Relaxed structures from a DFT study of interstitial H near the interface of amorphous HfO2 on amorphous InGaZnO4

They can include metastable forms and reference structures, such as a clean host or a free molecule. Learned potentials proposed many of the starting structures, and made any amorphous part.

A periodic cell (Ga20HHf40In20O160Zn20, charge -1), relaxed in r2SCAN:
261
Lattice="11 0 0 0 11 0 0 0 26.3517" pbc="T T T"
O 7.885 1.023 0.056
O 6.071 8.38 0.122
In 1.749 9.29 0.238
O 4.446 5.687 0.429
O 5.204 0.073 0.457
Ga 0.901 4.345 0.707
O 3.467 8.245 0.653
In 9.526 2.166 0.869
O 10.388 5.587 0.863
Zn 5.246 2.013 0.979
O 0.222 7.948 1.121
O 7.645 9.768 1.536
Zn 6.994 7.49 1.605
O 7.202 5.421 1.691
In 4.857 9.555 1.805
In 9.713 9.551 1.841
O 0.76 10.286 1.845
In 1.895 1.037 1.877
Zn 7.276 0.591 2.046
O 0.818 2.867 1.998
O 1.866 5.385 1.972
O 3.675 2.147 2.178
Ga 9.021 5.511 2.214
In 3.672 6.585 2.175
O 6.639 2.425 2.336
O 8.801 7.45 2.307
Ga 0.682 6.779 2.482
O 9.266 0.876 2.639
O 9.248 3.665 2.63
O 5.372 7.745 2.791
O 3.216 10.445 2.814
Zn 2.945 3.761 2.885
Zn 6.195 4.207 2.893
O 2.015 7.838 3.127
O 5.855 10.862 3.381
O 4.508 4.872 3.457
O 10.48 5.933 3.634
Ga 1.634 9.625 3.567
Zn 4.238 0.936 3.695
Zn 8.155 2.449 3.822
In 0.111 3.846 3.785
O 10.332 9.3 3.916
O 1.233 0.628 4.08
O 7.666 6.004 4.532
In 9.127 7.611 4.506
In 10.197 0.386 4.575
O 1.999 4.003 4.58
In 5.792 7.198 4.763
Ga 6.844 10.391 4.828
O 6.779 3.281 5.002
O 3.679 6.821 4.953
O 7.298 8.665 4.986
O 8.172 0.689 5.216
O 10.195 2.645 5.188
O 3.74 1.744 5.37
O 2.073 9.449 5.428
In 3.651 4.807 5.542
Ga 7.266 4.815 5.876
Zn 5.432 2.174 6.037
In 2.02 0.645 6.078
Ga 2.998 8.018 6.117
O 5.963 0.105 6.301
O 5.64 5.599 6.317
O 9.921 7.535 6.458
O 10.964 10.759 6.479
O 4.757 8.483 6.7
Zn 0.391 8.818 6.762
Ga 10.62 3.075 6.933
Ga 7.726 0.99 7.072
O 0.066 4.788 7.411
O 8.338 4.907 7.375
O 1.816 7.449 7.389
Ga 4.87 10.159 7.453
O 0.991 1.947 7.589
O 3.263 4.498 7.561
Ga 9.754 6.12 7.574
O 6.454 2.266 7.677
Zn 5.555 6.971 7.716
O 3.135 10.744 7.696
O 9.179 2.183 7.75
O 8.451 10.598 8.039
Zn 1.731 5.627 8.082
In 10.389 0.406 8.419
O 7.185 7.285 8.68
O 0.586 9.557 8.819
In 7.779 3.486 8.908
O 5.746 10.438 9.015
Zn 1.997 2.311 9.158
Ga 4.186 4.552 9.235
O 4.473 6.467 9.222
O 10.234 6.708 9.309
In 7.539 9.212 9.252
Ga 2.365 10.033 9.252
Zn 5.469 1.401 9.426
O 3.911 2.697 9.547
O 6.071 4.503 9.953
O 3.623 8.941 10.01
O 2.363 5.416 10.079
Ga 10.876 8.365 10.061
O 2.119 0.505 10.268
O 7.146 1.974 10.256
O 10.079 0.939 10.377
In 6.289 6.614 10.548
Ga 3.117 7.163 10.505
O 9.011 3.994 10.553
O 9.25 9.057 10.591
Ga 9.594 5.724 10.757
O 1.298 2.792 10.927
O 1.372 7.93 11.053
O 6.458 8.784 11.072
Ga 4.898 9.85 11.135
O 5.011 0.682 11.282
In 8.311 0.68 11.348
Zn 0.624 0.644 11.555
In 3.357 1.872 11.572
Ga 1.651 4.448 11.62
O 8.146 6.461 11.599
Zn 6.711 3.333 11.674
O 4.489 6.78 11.83
O 10.967 5.276 11.884
O 3.426 3.95 12.14
In 9.837 3.273 12.443
In 8.555 8.464 12.543
O 0.249 9.966 12.534
O 7.918 2.198 12.847
O 4.25 9.453 12.834
Ga 4.396 5.281 12.853
O 6.115 4.557 13.041
Ga 1.039 8.351 12.95
O 7.973 10.511 12.981
O 10.722 1.567 13.161
O 2.585 1.032 13.3
O 1.978 6.72 13.429
O 10.363 7.529 13.361
O 1.093 3.941 13.571
Zn 5.539 8.333 13.581
Zn 7.686 5.777 13.681
O 7.213 7.629 13.852
O 9.348 4.649 13.956
Zn 10.287 10.722 13.963
Hf 0.17 5.76 14.132
Zn 3.274 10.386 14.179
Hf 1.372 2.147 14.453
Hf 7.377 0.966 14.572
O 4.217 5.551 14.681
O 1.854 8.903 14.714
O 5.598 2.197 14.848
Hf 5.578 4.167 15.31
Hf 2.963 7.172 15.254
O 8.944 10.887 15.347
O 4.696 8.234 15.378
O 0.629 0.342 15.477
O 7.251 5.096 15.575
O 8.351 2.368 15.696
O 6.085 10.841 15.721
O 2.779 2.632 15.828
O 1.597 5.723 15.808
O 0.038 2.803 15.922
O 10.136 6.049 15.908
O 3.331 10.811 16.081
Hf 9.067 4.327 16.198
Hf 9.927 1.208 16.543
Hf 4.533 1.38 16.497
Hf 1.314 9.8 16.696
Hf 5.805 9.097 16.83
O 5.048 3.682 17.09
O 2.398 7.894 17.128
O 7.489 8.145 17.052
O 10.819 8.31 17.093
Hf 0.564 6.439 17.439
Hf 1.717 3.349 17.489
O 10.87 4.381 17.613
O 10.488 10.692 17.781
O 5.811 1.352 18.041
O 8.273 4.774 17.953
O 5.07 7.432 17.981
Hf 9.105 8.892 18.11
O 9.299 2.06 18.277
O 3.35 2.155 18.274
O 2.2 10.29 18.374
O 2.111 5.14 18.528
Hf 6.771 6.399 18.57
O 5.089 9.891 18.606
O 7.973 10.516 18.571
O 0.927 2.091 18.776
Hf 3.481 8.526 19.011
Hf 5.13 3.076 19.123
Hf 9.833 3.839 19.27
O 10.62 6.092 19.343
O 8.415 7.361 19.256
O 5.648 5.024 19.453
Hf 9.677 0.479 19.654
Hf 2.501 0.857 19.726
O 1.6 7.784 19.673
Hf 6.322 0.228 19.782
O 10.076 9.235 19.915
O 6.808 2.406 20.155
H 6.369 6.932 20.329
O 4.521 1.244 20.387
Hf 1.441 5.774 20.361
O 8.538 4.795 20.47
O 2.926 9.936 20.642
O 0.51 0.282 20.682
O 4.117 7.611 20.668
O 9.612 2.294 20.786
O 4.115 3.786 20.794
O 0.383 4.098 20.775
O 8.14 0.173 20.972
Hf 9.334 6.603 20.967
Hf 0.796 9.185 21.062
O 2.261 2.035 21.436
Hf 4.779 5.7 21.441
O 6.014 9.88 21.466
Hf 7.608 3.413 21.693
O 0.193 7.037 21.759
Hf 0.364 2.277 21.871
O 8.067 7.819 21.921
O 2.594 5.901 21.982
O 6.56 5.115 22.217
Hf 4.185 9.181 22.241
Hf 4.134 2.34 22.317
Hf 7.928 9.763 22.414
O 2.102 8.67 22.635
O 10.137 9.561 22.581
O 4.021 0.196 22.834
O 8.991 5.547 22.839
O 6.196 2.38 22.862
O 5.148 7.338 23.03
O 4.207 4.274 23.195
O 8.736 2.847 23.307
Hf 1.584 6.923 23.425
O 0.606 0.829 23.464
O 0.428 3.402 23.543
Hf 7.263 6.668 23.506
O 8.529 0.064 24.036
O 7.239 8.716 24.123
O 3.292 2.114 24.313
Hf 9.707 4.402 24.371
Hf 10.431 10.41 24.385
O 4.019 9.225 24.487
O 6.135 0.284 24.555
Hf 7.306 1.984 24.589
O 0.129 6.008 24.591
O 3 6.317 24.706
Hf 4.139 0.212 24.841
O 5.93 5.802 24.859
O 0.625 8.627 24.901
Hf 1.222 2.057 24.999
Hf 4.027 4.33 25.142
O 8.522 6.316 25.214
Hf 4.635 7.391 25.285
O 5.603 3.045 25.713
O 8.264 3.579 25.662
Hf 10.177 7.258 25.847
Hf 7.282 9.993 25.776
O 10.816 0.802 25.945
O 10.773 3.327 25.938
O 9.31 9.226 25.912
O 2.283 3.692 26.001
O 2.4 0.351 26.099
Zn 6.855 4.81 26.249

A periodic cell (Ga20HHf40In20O160Zn20, net moment 1 μB), relaxed in r2SCAN:
261
Lattice="11 0 0 0 11 0 0 0 26.3517" pbc="T T T"
O 7.884 1.024 0.044
O 6.065 8.372 0.084
In 1.73 9.292 0.244
O 5.165 0.075 0.446
O 4.388 5.691 0.415
Ga 0.861 4.324 0.718
O 3.455 8.251 0.65
In 9.533 2.157 0.91
O 10.343 5.558 0.853
Zn 5.228 2.01 1.013
O 0.235 7.925 1.11
O 7.613 9.773 1.514
Zn 6.985 7.518 1.617
O 7.178 5.437 1.708
In 4.84 9.568 1.822
O 0.74 10.282 1.828
In 1.87 1.035 1.916
In 9.692 9.566 1.863
O 0.728 2.83 1.974
O 1.843 5.362 1.967
Zn 7.274 0.592 2.075
O 3.647 2.149 2.188
Ga 8.996 5.51 2.241
In 3.657 6.584 2.21
O 6.639 2.423 2.328
O 8.809 7.468 2.274
Ga 0.678 6.77 2.491
O 9.269 0.821 2.625
O 9.219 3.654 2.652
O 5.362 7.756 2.783
O 3.193 10.442 2.819
Zn 2.959 3.767 2.916
Zn 6.206 4.202 2.94
O 2.011 7.833 3.122
O 4.504 4.892 3.444
O 5.838 10.866 3.388
O 10.461 5.933 3.626
Ga 1.607 9.614 3.587
Zn 4.215 0.929 3.72
In 0.102 3.841 3.798
Zn 8.145 2.455 3.869
O 10.355 9.291 3.92
O 1.22 0.618 4.082
O 7.672 6.011 4.517
In 9.133 7.615 4.521
In 10.189 0.381 4.602
O 1.992 4.015 4.584
In 5.788 7.216 4.771
Ga 6.828 10.404 4.845
O 6.748 3.312 4.995
O 3.671 6.822 4.96
O 7.304 8.68 4.965
O 8.157 0.716 5.209
O 10.195 2.636 5.202
O 3.724 1.741 5.383
O 2.063 9.439 5.441
In 3.659 4.806 5.566
Ga 7.27 4.835 5.881
In 2.012 0.639 6.097
Zn 5.406 2.198 6.067
Ga 2.999 8.017 6.138
O 5.967 0.112 6.33
O 5.648 5.626 6.324
O 9.928 7.541 6.474
O 10.959 10.763 6.501
O 4.764 8.486 6.71
Zn 0.394 8.823 6.783
Ga 10.633 3.076 6.948
Ga 7.729 1.009 7.08
O 0.08 4.79 7.424
O 8.341 4.918 7.384
O 1.829 7.46 7.429
Ga 4.873 10.159 7.475
O 0.992 1.943 7.626
O 3.279 4.507 7.598
Ga 9.767 6.12 7.584
O 6.454 2.283 7.691
Zn 5.557 6.979 7.736
O 3.138 10.743 7.712
O 9.184 2.194 7.766
Zn 1.744 5.629 8.094
O 8.452 10.618 8.054
In 10.389 0.422 8.453
O 7.203 7.29 8.694
O 0.588 9.566 8.847
In 7.792 3.499 8.914
O 5.735 10.426 9.059
Zn 2.021 2.288 9.181
Ga 4.194 4.544 9.276
O 4.511 6.456 9.271
O 10.266 6.689 9.332
In 7.567 9.214 9.262
Ga 2.373 10.013 9.257
Zn 5.494 1.411 9.432
O 3.929 2.683 9.572
O 6.087 4.492 10.042
O 3.64 8.913 9.996
O 2.406 5.402 10.136
Ga 10.902 8.347 10.071
O 2.165 0.475 10.309
O 7.164 1.991 10.265
O 10.073 0.96 10.431
Ga 3.153 7.154 10.543
O 9.02 3.986 10.585
In 6.336 6.608 10.55
O 9.28 9.048 10.616
Ga 9.637 5.706 10.777
O 1.337 2.757 10.979
O 1.393 7.911 11.084
O 6.491 8.785 11.111
Ga 4.919 9.862 11.082
In 8.259 0.634 11.331
O 5.092 0.684 11.332
Zn 0.636 0.626 11.553
In 3.404 1.833 11.587
O 8.186 6.437 11.632
Zn 6.748 3.348 11.696
Ga 1.709 4.415 11.652
O 10.994 5.22 11.924
O 4.553 6.756 11.902
O 3.499 3.911 12.17
In 9.848 3.222 12.421
In 8.567 8.447 12.545
O 0.319 9.982 12.592
O 4.205 9.419 12.757
O 7.912 2.167 12.883
Ga 4.476 5.225 12.885
Ga 1.058 8.343 12.961
O 8.13 10.517 13.05
O 10.768 1.57 13.223
O 6.206 4.532 13.18
O 2.667 1.03 13.36
O 10.391 7.502 13.371
Zn 5.495 8.226 13.415
O 2.009 6.705 13.458
O 1.181 3.935 13.61
Zn 7.772 5.808 13.692
O 7.2 7.628 13.845
Zn 10.215 10.727 13.917
O 9.367 4.603 13.998
Hf 0.22 5.739 14.118
Zn 3.282 10.318 14.14
Hf 1.417 2.129 14.452
Hf 7.434 0.988 14.614
O 4.253 5.503 14.723
O 1.856 8.861 14.758
O 5.656 2.264 15.052
Hf 2.992 7.128 15.263
O 4.704 8.222 15.28
Hf 5.677 4.238 15.379
O 8.971 10.892 15.417
O 0.686 0.336 15.556
O 8.425 2.372 15.725
O 6.098 10.848 15.702
O 7.313 5.3 15.752
O 1.649 5.656 15.838
O 2.87 2.609 15.853
O 0.072 2.811 15.924
O 10.203 6.031 15.916
O 3.396 10.707 16.063
Hf 9.245 4.253 16.178
Hf 4.513 1.279 16.499
Hf 10.013 1.156 16.583
Hf 5.798 9.078 16.721
Hf 1.325 9.739 16.698
O 7.51 8.093 16.861
O 2.421 7.846 17.145
O 10.82 8.276 17.124
O 5.348 4.257 17.311
Hf 0.614 6.421 17.446
Hf 1.775 3.358 17.477
O 10.899 4.341 17.647
Hf 6.865 6.202 17.814
O 5.126 7.37 17.835
O 8.343 4.619 17.927
O 10.46 10.611 17.858
O 5.846 1.437 18.026
Hf 9.059 8.794 18.11
O 9.342 2.01 18.313
O 3.477 2.27 18.264
O 2.259 10.261 18.344
O 5.106 9.879 18.523
O 1.034 1.971 18.641
O 2.12 5.146 18.561
O 7.958 10.424 18.578
Hf 3.545 8.468 18.998
Hf 5.251 3.169 19.109
O 8.155 7.163 19.074
Hf 9.812 3.822 19.298
O 10.588 6.095 19.313
O 6.051 5.306 19.568
Hf 9.636 0.468 19.653
Hf 2.551 0.838 19.666
O 1.641 7.766 19.673
Hf 6.3 0.211 19.757
O 9.956 8.858 19.969
H 6.887 5.243 20.072
O 6.864 2.493 20.158
O 4.562 1.267 20.363
Hf 1.386 5.767 20.378
O 8.543 4.81 20.495
O 0.48 0.173 20.601
O 4.232 7.521 20.626
O 2.995 9.907 20.601
O 4.246 3.871 20.744
O 0.411 4.037 20.713
O 9.633 2.26 20.806
O 8.096 0.166 20.945
Hf 9.267 6.717 20.861
Hf 0.773 9.116 21.037
O 2.273 2.018 21.36
O 5.975 9.883 21.423
Hf 4.61 5.717 21.692
O 0.148 7.015 21.745
Hf 7.606 3.453 21.773
O 7.888 7.789 21.822
Hf 0.378 2.248 21.877
O 2.513 5.904 22.018
O 6.507 5.157 22.209
Hf 4.163 9.223 22.247
Hf 4.132 2.321 22.299
Hf 7.905 9.743 22.396
O 10.072 9.523 22.545
O 2.066 8.677 22.587
O 4.033 0.214 22.816
O 8.948 5.558 22.831
O 6.167 2.413 22.861
O 5.07 7.352 23.075
O 4.129 4.27 23.21
O 8.716 2.833 23.341
O 0.598 0.799 23.427
O 0.406 3.389 23.513
Hf 7.257 6.667 23.527
Hf 1.501 6.965 23.479
O 8.506 0.043 24.012
O 7.251 8.705 24.092
O 3.256 2.096 24.266
Hf 9.671 4.41 24.39
Hf 10.395 10.395 24.371
O 3.966 9.248 24.479
O 6.116 0.283 24.551
Hf 7.269 1.994 24.634
O 0.079 6.005 24.604
O 2.945 6.331 24.694
Hf 4.115 0.226 24.863
O 5.891 5.802 24.851
O 0.607 8.601 24.879
Hf 1.193 2.033 24.993
Hf 3.989 4.328 25.192
O 8.486 6.306 25.225
Hf 4.59 7.402 25.311
O 5.548 3.022 25.709
O 8.213 3.604 25.662
Hf 7.271 9.994 25.771
O 10.782 0.776 25.895
O 10.74 3.307 25.913
Hf 10.139 7.253 25.886
O 9.296 9.22 25.9
O 2.25 3.667 26.002
O 2.37 0.367 26.087
Zn 6.846 4.86 26.264

A periodic cell (Ga20HHf40In20O160Zn20, net moment 1 μB), relaxed in r2SCAN:
261
Lattice="11 0 0 0 11 0 0 0 26.3517" pbc="T T T"
O 7.91 1.058 0.043
O 6.071 8.395 0.087
In 1.734 9.305 0.254
O 4.373 5.704 0.42
O 5.176 0.096 0.472
Ga 0.857 4.332 0.716
O 3.456 8.259 0.657
In 9.575 2.139 0.93
O 10.358 5.576 0.855
Zn 5.245 2.04 1.025
O 0.229 7.942 1.117
O 7.63 9.792 1.515
Zn 6.983 7.501 1.601
O 7.183 5.429 1.694
In 4.849 9.571 1.832
O 0.744 10.289 1.839
In 1.88 1.039 1.934
In 9.698 9.56 1.874
O 0.716 2.823 1.962
O 1.841 5.359 1.975
Zn 7.285 0.607 2.082
O 3.655 2.156 2.198
Ga 8.999 5.514 2.231
In 3.652 6.591 2.221
O 6.647 2.429 2.347
O 8.798 7.469 2.284
Ga 0.673 6.771 2.488
O 9.277 0.82 2.641
O 9.225 3.658 2.645
O 5.368 7.754 2.782
O 3.199 10.441 2.83
Zn 2.97 3.775 2.918
Zn 6.221 4.212 2.956
O 2.007 7.833 3.12
O 4.513 4.897 3.449
O 5.846 10.866 3.39
O 10.459 5.934 3.627
Ga 1.608 9.614 3.592
Zn 4.225 0.931 3.726
In 0.104 3.844 3.796
Zn 8.161 2.462 3.885
O 10.359 9.285 3.927
O 1.221 0.622 4.091
O 7.663 6.004 4.517
In 9.128 7.61 4.523
In 10.19 0.375 4.611
O 1.993 4.01 4.582
In 5.785 7.214 4.773
Ga 6.831 10.4 4.849
O 6.752 3.308 5.005
O 3.666 6.82 4.957
O 7.302 8.675 4.972
O 8.159 0.71 5.217
O 10.182 2.641 5.196
O 3.724 1.741 5.388
O 2.061 9.438 5.444
In 3.658 4.803 5.569
Ga 7.266 4.835 5.888
In 2.012 0.638 6.102
Zn 5.405 2.197 6.071
Ga 2.994 8.013 6.138
O 5.964 0.107 6.33
O 5.642 5.624 6.327
O 9.921 7.537 6.476
O 10.957 10.759 6.507
O 4.76 8.48 6.71
Zn 0.388 8.819 6.787
Ga 10.622 3.075 6.946
Ga 7.725 1.001 7.085
O 0.074 4.788 7.42
O 8.336 4.913 7.388
O 1.824 7.457 7.428
Ga 4.869 10.153 7.474
O 0.984 1.942 7.62
O 3.272 4.501 7.597
Ga 9.761 6.117 7.587
O 6.449 2.274 7.695
Zn 5.55 6.976 7.74
O 3.134 10.735 7.715
O 9.178 2.189 7.767
Zn 1.738 5.625 8.095
O 8.448 10.612 8.061
In 10.383 0.421 8.458
O 7.196 7.279 8.698
O 0.58 9.562 8.849
In 7.781 3.493 8.918
O 5.731 10.417 9.058
Zn 2.014 2.286 9.175
Ga 4.188 4.537 9.275
O 4.501 6.452 9.271
O 10.256 6.687 9.334
In 7.557 9.204 9.263
Ga 2.367 10.005 9.259
Zn 5.484 1.398 9.431
O 3.922 2.673 9.565
O 6.076 4.484 10.037
O 3.631 8.909 10.008
O 2.395 5.396 10.129
Ga 10.889 8.345 10.072
O 2.152 0.471 10.304
O 7.151 1.985 10.269
O 10.056 0.959 10.435
Ga 3.144 7.146 10.545
O 9.021 3.98 10.571
In 6.324 6.598 10.555
O 9.265 9.04 10.618
Ga 9.629 5.701 10.778
O 1.324 2.75 10.969
O 1.383 7.906 11.079
O 6.482 8.774 11.114
Ga 4.911 9.848 11.097
In 8.24 0.618 11.329
O 5.08 0.671 11.333
Zn 0.626 0.625 11.552
In 3.392 1.826 11.578
Ga 1.699 4.407 11.643
O 8.174 6.423 11.637
Zn 6.716 3.326 11.7
O 10.991 5.214 11.918
O 4.541 6.749 11.901
O 3.49 3.905 12.153
In 9.827 3.206 12.405
In 8.552 8.432 12.548
O 0.297 9.973 12.575
O 4.206 9.409 12.778
O 7.893 2.148 12.884
Ga 4.458 5.216 12.884
Ga 1.04 8.335 12.952
O 8.103 10.5 13.045
O 10.76 1.572 13.221
O 6.179 4.512 13.17
O 2.653 1.024 13.348
O 2.003 6.7 13.445
O 10.379 7.489 13.365
Zn 5.492 8.217 13.442
O 1.191 3.931 13.605
Zn 7.756 5.782 13.696
O 7.195 7.612 13.859
Zn 10.197 10.726 13.901
O 9.378 4.582 13.981
Hf 0.208 5.722 14.107
Zn 3.267 10.321 14.141
Hf 1.415 2.13 14.448
Hf 7.411 0.972 14.615
O 4.244 5.505 14.721
O 1.828 8.854 14.745
O 5.643 2.251 15.072
Hf 2.979 7.128 15.244
O 4.706 8.199 15.313
Hf 5.665 4.231 15.387
O 8.948 10.878 15.402
O 0.654 0.322 15.515
O 8.422 2.356 15.715
O 7.335 5.202 15.69
O 6.074 10.825 15.716
O 1.645 5.663 15.827
O 2.871 2.602 15.857
O 0.089 2.794 15.941
O 10.188 6.009 15.904
O 3.333 10.716 16.056
Hf 9.183 4.259 16.178
Hf 4.51 1.247 16.512
Hf 9.993 1.151 16.561
Hf 5.856 9.023 16.735
Hf 1.28 9.746 16.667
O 7.522 8.015 16.92
O 2.401 7.872 17.132
O 10.803 8.254 17.123
O 5.389 4.284 17.338
Hf 0.581 6.395 17.423
Hf 1.758 3.34 17.473
O 10.879 4.34 17.652
O 10.472 10.599 17.819
O 5.085 7.422 17.916
O 5.847 1.468 18.026
O 8.309 4.604 17.962
Hf 6.746 6.08 18.115
Hf 9.039 8.733 18.135
O 9.325 1.972 18.301
O 3.466 2.272 18.274
O 2.24 10.26 18.332
O 2.111 5.135 18.544
O 5.096 9.928 18.489
O 7.954 10.377 18.559
O 1.02 1.978 18.671
Hf 3.471 8.579 18.882
Hf 5.223 3.203 19.134
O 8.104 7.165 19.197
Hf 9.826 3.768 19.295
O 10.608 6.147 19.318
Hf 9.668 0.416 19.633
Hf 6.31 0.248 19.731
Hf 2.553 0.848 19.689
O 5.835 5.293 19.703
O 1.755 7.759 19.731
O 9.998 8.903 19.966
O 6.846 2.478 20.145
O 4.558 1.247 20.374
Hf 1.396 5.748 20.364
H 5.409 7.838 20.397
O 8.64 4.768 20.538
O 0.509 0.156 20.604
O 4.472 7.654 20.588
O 3.004 9.917 20.605
O 0.431 4.025 20.721
O 9.677 2.203 20.767
O 4.171 3.789 20.791
O 8.106 0.159 20.916
Hf 9.271 6.679 20.913
Hf 0.795 9.119 21.047
O 2.271 1.979 21.392
O 5.98 9.886 21.415
Hf 4.699 5.601 21.649
Hf 7.578 3.481 21.724
O 0.191 7.009 21.749
O 7.888 7.809 21.832
Hf 0.375 2.236 21.883
O 2.62 5.995 21.932
Hf 4.139 2.299 22.328
O 6.546 5.144 22.306
Hf 4.17 9.284 22.31
Hf 7.918 9.761 22.385
O 2.098 8.699 22.603
O 10.084 9.526 22.555
O 4.055 0.229 22.857
O 6.177 2.396 22.858
O 8.985 5.653 22.851
O 5.09 7.385 23.067
O 4.162 4.263 23.21
O 8.748 2.869 23.256
O 0.612 0.803 23.441
O 0.428 3.397 23.514
Hf 1.539 6.969 23.457
Hf 7.264 6.713 23.562
O 8.527 0.097 23.994
O 7.268 8.754 24.099
O 3.266 2.106 24.295
Hf 9.693 4.423 24.351
Hf 10.406 10.402 24.376
O 3.975 9.28 24.512
O 6.131 0.303 24.575
Hf 7.327 1.99 24.586
O 0.112 6.013 24.596
O 2.968 6.322 24.672
Hf 4.135 0.254 24.922
O 5.897 5.838 24.877
O 0.633 8.609 24.874
Hf 1.2 2.046 25.003
Hf 3.994 4.343 25.2
O 8.496 6.353 25.243
Hf 4.592 7.414 25.318
O 8.207 3.635 25.568
O 5.554 3.054 25.729
Hf 7.288 10.017 25.785
O 10.801 0.78 25.904
O 10.728 3.318 25.908
Hf 10.164 7.263 25.871
O 9.314 9.24 25.893
O 2.248 3.684 26.002
O 2.381 0.383 26.116
Zn 6.835 4.828 26.259
